Relaxed structures: PbBi2Te4 on phosphorene

In the stack, the two sheets are strained by up to about 3% to share a cell.

The stack (Bi16P36Pb8Te32), relaxed in r2SCAN+rVV10:
92
Lattice="7.8388 0 0 -0.1006 17.3159 0 0 0 30.9147" pbc="T T F"
P 0.213 0.358 7.01
P 2.387 0.588 6.982
P 5.431 2.294 7.01
P 7.603 2.511 6.995
P 2.813 4.226 6.975
P 4.986 4.448 7.015
P 0.184 6.14 7
P 2.356 6.377 7.005
P 5.396 8.06 7.014
P 7.566 8.291 7.016
P 2.774 9.986 6.967
P 4.949 10.214 6.999
P 0.149 11.91 6.978
P 2.325 12.141 6.96
P 5.367 13.837 7.019
P 7.538 14.065 6.993
P 2.744 15.754 7.008
P 4.916 15.988 7.015
P 2.378 3.483 9.046
P 2.816 1.33 9.055
P 4.993 1.559 9.09
P 0.205 3.25 9.068
P 5.415 5.175 9.104
P 7.596 5.404 9.081
P 2.784 7.104 9.093
P 4.962 7.335 9.101
P 0.171 9.029 9.093
P 2.345 9.27 9.056
P 5.381 10.943 9.085
P 7.563 11.188 9.068
P 2.748 12.857 9.051
P 4.925 13.098 9.099
P 0.134 14.785 9.079
P 2.309 15.019 9.088
P 5.346 16.719 9.099
P 7.528 16.947 9.101
Te 2.866 0.147 12.565
Te 6.764 2.323 12.558
Te 2.843 4.502 12.564
Te 6.737 6.659 12.564
Te 2.819 8.809 12.582
Te 6.711 10.983 12.586
Te 2.792 13.155 12.585
Te 6.682 15.314 12.571
Bi 4.201 2.327 14.246
Bi 0.265 4.495 14.239
Bi 0.287 0.171 14.25
Bi 4.177 6.652 14.262
Bi 0.244 8.818 14.26
Bi 4.148 10.984 14.267
Bi 0.212 13.16 14.258
Bi 4.12 15.324 14.262
Te 5.525 0.172 16.289
Te 1.588 2.335 16.287
Te 5.498 4.494 16.291
Te 1.564 6.661 16.291
Te 5.477 8.83 16.296
Te 1.538 10.991 16.29
Te 5.45 13.152 16.295
Te 1.51 15.32 16.292
Pb 6.806 6.665 18.25
Pb 6.777 10.992 18.248
Pb 6.756 15.32 18.25
Pb 2.924 0.169 18.252
Pb 6.829 2.335 18.25
Pb 2.898 4.499 18.251
Pb 2.872 8.828 18.251
Pb 2.848 13.156 18.251
Te 0.322 0.172 20.21
Te 4.227 2.337 20.21
Te 0.295 4.5 20.211
Te 4.201 6.666 20.21
Te 0.272 8.829 20.211
Te 4.178 10.995 20.21
Te 0.247 13.16 20.211
Te 4.15 15.324 20.21
Bi 5.557 0.175 22.248
Bi 1.626 2.337 22.247
Bi 5.532 4.504 22.248
Bi 1.6 6.665 22.247
Bi 5.507 8.832 22.247
Bi 1.575 10.995 22.247
Bi 5.481 13.162 22.248
Bi 1.55 15.323 22.247
Te 2.985 0.179 23.927
Te 6.891 2.345 23.926
Te 2.958 4.508 23.927
Te 6.866 6.673 23.926
Te 2.933 8.836 23.926
Te 6.84 11.003 23.925
Te 2.909 13.166 23.926
Te 6.815 15.332 23.926
